Relaxed crystal structures

Ba2SrUO6 (R-3), relaxed in r2SCAN+rVV10:
{"group": "R-3", "cell": {"a": 6.31, "c": 14.966}, "sites": [["Ba", "6c", 0, 0, 0.2532], ["Sr", "3a", 0, 0, 0], ["U", "3b", 0, 0, 0.5], ["O", "18f", 0.0343, 0.436, 0.2461]]}

Ba2YPaO6 (R-3), relaxed in r2SCAN+rVV10:
{"group": "R-3", "cell": {"a": 6.194, "c": 14.964}, "sites": [["Ba", "6c", 0, 0, 0.2498], ["Y", "3a", 0, 0, 0], ["Pa", "3b", 0, 0, 0.5], ["O", "18f", 0.0063, 0.4382, 0.2487]]}

Ba2ScPaO6 (R-3), relaxed in r2SCAN+rVV10:
{"group": "R-3", "cell": {"a": 6.037, "c": 14.681}, "sites": [["Ba", "6c", 0, 0, 0.2495], ["Sc", "3a", 0, 0, 0], ["Pa", "3b", 0, 0, 0.5], ["O", "18f", -0.0049, 0.4565, 0.2509]]}

Ba2AcPaO6 (R-3), relaxed in r2SCAN+rVV10:
{"group": "R-3", "cell": {"a": 6.442, "c": 15.33}, "sites": [["Ba", "6c", 0, 0, 0.2571], ["Ac", "3a", 0, 0, 0], ["Pa", "3b", 0, 0, 0.5], ["O", "18f", 0.0306, 0.4236, 0.2486]]}

Ba2YTaO6 (Fm-3m), relaxed in r2SCAN+rVV10:
{"group": "Fm-3m", "cell": {"a": 8.433}, "sites": [["Ba", "8c", 0.25, 0.25, 0.25], ["Y", "4b", 0.5, 0.5, 0.5], ["Ta", "4a", 0, 0, 0], ["O", "24e", 0.2359, 0, 0]]}

Ba2TiSiO6 (Cm), relaxed in r2SCAN+rVV10:
{"group": "Cm", "cell": {"a": 12.77, "b": 5.732, "c": 4.561, "beta": 89.01}, "sites": [["Ba", "2a", 0.156, 0.5, 0.3], ["Ba", "2a", 0.8316, 0.5, 0.8019], ["Si", "2a", 0.0818, 0, 0.7263], ["Ti", "2a", 0.9245, 0, 0.2455], ["O", "2a", 0.0649, 0, 0.3668], ["O", "2a", 0.9561, 0, 0.8379], ["O", "4b", 0.1447, 0.2341, 0.806], ["O", "4b", 0.8438, 0.2446, 0.3015]]}

BaSiO3 (Cmc21), relaxed in r2SCAN+rVV10:
{"group": "Cmc2_1", "cell": {"a": 5.661, "b": 12.151, "c": 4.589}, "sites": [["Ba", "4a", 0.5, 0.1555, 0.3], ["Si", "4a", 0, 0.0774, 0.7358], ["O", "4a", 0, 0.0472, 0.3818], ["O", "8b", 0.2363, 0.1452, 0.8026]]}

Ba2GeSiO6 (Cm), relaxed in r2SCAN+rVV10:
{"group": "Cm", "cell": {"a": 12.423, "b": 5.733, "c": 4.603, "beta": 89.66}, "sites": [["Ba", "2a", 0.156, 0.5, 0.3], ["Ba", "2a", 0.8399, 0.5, 0.8008], ["Si", "2a", 0.0801, 0, 0.7329], ["Ge", "2a", 0.9227, 0, 0.2398], ["O", "2a", 0.0566, 0, 0.3752], ["O", "2a", 0.9544, 0, 0.858], ["O", "4b", 0.1453, 0.2345, 0.8036], ["O", "4b", 0.8494, 0.2488, 0.3037]]}

Ba2YSbO6 (Fm-3m), relaxed in r2SCAN+rVV10:
{"group": "Fm-3m", "cell": {"a": 8.407}, "sites": [["Ba", "8c", 0.25, 0.25, 0.25], ["Y", "4b", 0.5, 0.5, 0.5], ["Sb", "4a", 0, 0, 0], ["O", "24e", 0.2363, 0, 0]]}

Ba2AcSbO6 (R-3), relaxed in r2SCAN+rVV10:
{"group": "R-3", "cell": {"a": 6.222, "c": 14.852}, "sites": [["Ba", "6c", 0, 0, 0.254], ["Ac", "3a", 0, 0, 0], ["Sb", "3b", 0, 0, 0.5], ["O", "18f", 0.039, 0.456, 0.2442]]}
